Relaxed surfaces of GaFeCo2 (Fm-3m)

Miller indices refer to the conventional cell with roughly a = 5.7 Å. A slab's termination, or an adsorbate's site, needn't be the most stable one. Unless it was free, the lattice is the bulk crystal's, which may come from another functional.

A (210) slab (36 Co, 18 Fe and 18 Ga atoms, net moment 103.7 μB), relaxed in r2SCAN:
72
Lattice="5.6713 0 0 0 12.6815 0 0 0 25.5534" pbc="T T F"
Co 1.314 2.134 7.165
Co 4.357 2.134 7.165
Ga 0 0.093 7.605
Ga 2.836 6.285 7.703
Fe 2.836 0.132 7.786
Fe 0 6.236 7.775
Co 1.42 4.367 8.239
Co 4.251 4.367 8.239
Co 1.401 10.863 8.333
Co 4.27 10.863 8.333
Ga 0 8.895 8.833
Ga 2.836 2.541 9.039
Fe 2.836 8.929 8.962
Fe 0 2.527 9.063
Co 1.403 6.987 9.523
Co 4.268 6.987 9.523
Co 1.417 0.63 9.63
Co 4.254 0.63 9.63
Ga 0 5.054 10.216
Fe 2.836 5.058 10.217
Fe 0 11.422 10.252
Ga 2.836 11.414 10.263
Co 1.415 9.501 10.824
Co 4.257 9.501 10.824
Co 1.417 3.174 10.904
Co 4.255 3.174 10.904
Fe 0 7.616 11.477
Ga 2.836 7.599 11.47
Ga 0 1.264 11.557
Fe 2.836 1.265 11.551
Co 1.42 5.704 12.099
Co 4.252 5.704 12.099
Co 1.421 12.048 12.175
Co 4.25 12.048 12.175
Fe 0 3.804 12.777
Ga 2.836 3.804 12.777
Ga 0 10.145 12.777
Fe 2.836 10.145 12.777
Co 1.421 8.243 13.379
Co 4.25 8.243 13.379
Co 1.42 1.905 13.455
Co 4.252 1.905 13.455
Ga 0 6.345 13.997
Fe 2.836 6.344 14.003
Ga 2.836 0.01 14.083
Fe 0 12.674 14.076
Co 1.417 4.435 14.65
Co 4.255 4.435 14.65
Co 1.415 10.789 14.73
Co 4.257 10.789 14.73
Ga 0 2.555 15.337
Fe 2.836 2.551 15.336
Fe 0 8.868 15.301
Ga 2.836 8.877 15.29
Co 1.417 6.979 15.923
Co 4.254 6.979 15.923
Co 1.403 0.622 16.031
Co 4.268 0.622 16.031
Fe 0 5.082 16.49
Ga 2.836 5.068 16.515
Fe 2.836 11.361 16.591
Ga 0 11.395 16.72
Co 1.401 9.427 17.221
Co 4.27 9.427 17.221
Co 1.42 3.242 17.315
Co 4.251 3.242 17.315
Fe 0 1.373 17.778
Fe 2.836 7.477 17.768
Ga 2.836 1.324 17.851
Ga 0 7.516 17.948
Co 1.314 5.475 18.389
Co 4.357 5.475 18.389
